In2AlGa3Se6 (P1)

In2AlGa3Se6 was derived from InGa2Te3 (C2/m; itself a constructed crystal) by replacing Te by Se, then replacing 25% of the Ga by Al in an ordered pattern, then rearranging the Al and Ga atoms into a pattern of space group P1.

Method
VASP relaxed the cell in rev-vdW-DF2, with PBE PAW potentials (Al, Ga_d, Se, In_d), a 450 eV cutoff, Gaussian smearing of 0.02 eV. That geometry also served for G0W0@PBEsol (VASP).

Computing times, on virtual CPUs of a shared Intel Xeon server
Method | k-points | One run
rev-vdW-DF2 (VASP) | 3×3×2 | not given
r2SCAN+D3(BJ) (GPAW) | 3×3×2 | 28 min on 8 CPUs
M06-2X (VASP) | 2×2×1 | not given
HSE06+D3(BJ) (VASP) | 2×2×1 | not given
G0W0@PBEsol (VASP) | 2×2×2 | not given
One run is the wall time to compute the 24-atom cell from scratch, at fixed geometry with those k-points, plus any analysis of its bands, orbitals and charges, which differs between methods.

The G0W0@PBEsol gap is rough, as its basis and k-mesh aren't fully converged.

Properties
Method | Band gap (eV) | Formation energy (eV/atom) | Volume per atom (Å³) | Harmonic-mean electron mass (m_e)
rev-vdW-DF2 | 0.87 | −0.537 | 26.53 | 0.203
G0W0@PBEsol | 1.59 | n/a | n/a | n/a

In rev-vdW-DF2 the gap is nearly direct in this ordered cell; the valence edge is mainly Se p. M06-2X typically makes a semiconductor's gap 2.3 eV too wide. The hybrid M06-2X in the program VASP disagrees on the band gap, giving 3.84 eV.

Structure
The crystal is triclinic (P1). Its primitive cell in fractional coordinates:
a, b, c = 7.745, 8.606, 10.808 Å; α, β, γ = 107.4°, 110.86°, 77.07°
Al 0.0115 0.5103 0.2778
Al 0.2371 0.8624 0.9063
Ga 0.5205 0.4995 0.2888
Ga 0.9822 0.4989 0.7144
Ga 0.4818 0.4984 0.7141
Ga 0.7354 0.8785 0.9104
Ga 0.7617 0.1344 0.0925
Ga 0.2653 0.1236 0.0894
In 0.1417 0.2924 0.4294
In 0.6461 0.2773 0.4312
In 0.8551 0.7191 0.5703
In 0.356 0.719 0.5703
Se 0.9524 0.3128 0.0582
Se 0.4509 0.3126 0.0588
Se 0.0474 0.6939 0.9439
Se 0.548 0.6938 0.9435
Se 0.2717 0.3088 0.7
Se 0.7732 0.3087 0.7014
Se 0.7268 0.6949 0.301
Se 0.2284 0.694 0.3009
Se 0.1087 0.9297 0.682
Se 0.6051 0.9316 0.6761
Se 0.8958 0.0723 0.3225
Se 0.3918 0.0737 0.3261